Relaxed crystal structures

MgCdTe2 (R-3m), relaxed in r2SCAN+rVV10:
{"group": "R-3m", "cell": {"a": 4.238, "c": 20.753}, "sites": [["Mg", "3a", 0, 0, 0], ["Cd", "3b", 0, 0, 0.5], ["Te", "6c", 0, 0, 0.252]]}

MgCdTe2 (P-3m1), relaxed in r2SCAN+rVV10:
{"group": "P-3m1", "cell": {"a": 4.249, "c": 6.915}, "sites": [["Mg", "1a", 0, 0, 0], ["Cd", "1b", 0, 0, 0.5], ["Te", "2d", "1/3", "2/3", 0.2435]]}
